Relaxed crystal structures

CsLiMoO4 (F-43m), relaxed in HSE06:
{"group": "F-43m", "cell": {"a": 8.434}, "sites": [["Cs", "4a", 0, 0, 0], ["Li", "4c", 0.25, 0.25, 0.25], ["Mo", "4b", 0.5, 0.5, 0.5], ["O", "16e", 0.3801, 0.3801, 0.3801]]}

CsSO3F (Ima2), relaxed in HSE06:
{"group": "Ima2", "cell": {"a": 5.804, "b": 14.579, "c": 5.574}, "sites": [["Cs", "4b", 0.25, 0.1323, 0], ["S", "4b", 0.25, 0.6284, 0.0474], ["O", "4b", 0.25, 0.5786, 0.2705], ["O", "8c", 0.0398, 0.6765, 0.9946], ["F", "4b", 0.25, 0.5483, 0.8504]]}

CsPO2F2 (Imma), relaxed in HSE06:
{"group": "Imma", "cell": {"a": 5.439, "b": 6.011, "c": 14.904}, "sites": [["Cs", "4e", 0, 0.25, 0.1478], ["P", "4e", 0, 0.25, 0.6287], ["O", "8h", 0, 0.0329, 0.6742], ["F", "8i", 0.2172, 0.25, 0.5584]]}

CsLiSO4 (F-43m), relaxed in HSE06:
{"group": "F-43m", "cell": {"a": 7.832}, "sites": [["Cs", "4a", 0, 0, 0], ["Li", "4c", 0.25, 0.25, 0.25], ["S", "4b", 0.5, 0.5, 0.5], ["O", "16e", 0.3914, 0.3914, 0.3914]]}

CsSO3F (R3m), relaxed in HSE06:
{"group": "R3m", "cell": {"a": 6.043, "c": 12.411}, "sites": [["Cs", "3a", 0, 0, 0], ["S", "3a", 0, 0, 0.4888], ["F", "3a", 0, 0, 0.6169], ["O", "9b", 0.134, -0.134, 0.4628]]}

CsS2O6F (P1), relaxed in HSE06:
{"group": "P1", "cell": {"a": 6.235, "b": 6.512, "c": 7.925, "alpha": 63.82, "beta": 94.51, "gamma": 125.47}, "sites": [["Cs", "1a", 0, 0, 0], ["S", "1a", 0.6481, 0.2098, 0.1756], ["S", "1a", 0.468, 0.8425, 0.5992], ["O", "1a", 0.6913, 1.0556, 0.4124], ["O", "1a", 0.9292, 0.4285, 0.0781], ["O", "1a", 0.5006, 0.3037, 0.201], ["O", "1a", 0.5038, 0.9727, 0.137], ["O", "1a", 0.2125, 0.6425, 0.5788], ["O", "1a", 0.5765, 0.7453, 0.7515], ["F", "1a", 0.443, 0.0488, 0.6288]]}

CsB2O3F (P3), relaxed in HSE06:
{"group": "P3", "cell": {"a": 4.513, "c": 5.727}, "sites": [["Cs", "1a", 0, 0, 0], ["B", "1b", "1/3", "2/3", 0.4365], ["B", "1c", "2/3", "1/3", 0.4995], ["F", "1c", "2/3", "1/3", 0.758], ["O", "3d", 0.5984, 0.6012, 0.4275]]}

CsSO3F (Cc), relaxed in HSE06:
{"group": "Cc", "cell": {"a": 8.079, "b": 8.035, "c": 8.221, "beta": 117.23}, "sites": [["Cs", "4a", 0, 0.1402, 0], ["S", "4a", 0.0317, 0.3422, 0.5185], ["O", "4a", 0.0935, 0.2328, 0.4182], ["O", "4a", 0.1582, 0.4743, 0.6154], ["O", "4a", 0.4438, 0.2403, 0.1139], ["F", "4a", 0.3612, 0.0607, 0.8596]]}

CsBePO4 (F-43m), relaxed in HSE06:
{"group": "F-43m", "cell": {"a": 7.358}, "sites": [["Cs", "4a", 0, 0, 0], ["Be", "4c", 0.25, 0.25, 0.25], ["P", "4b", 0.5, 0.5, 0.5], ["O", "16e", 0.3796, 0.3796, 0.3796]]}
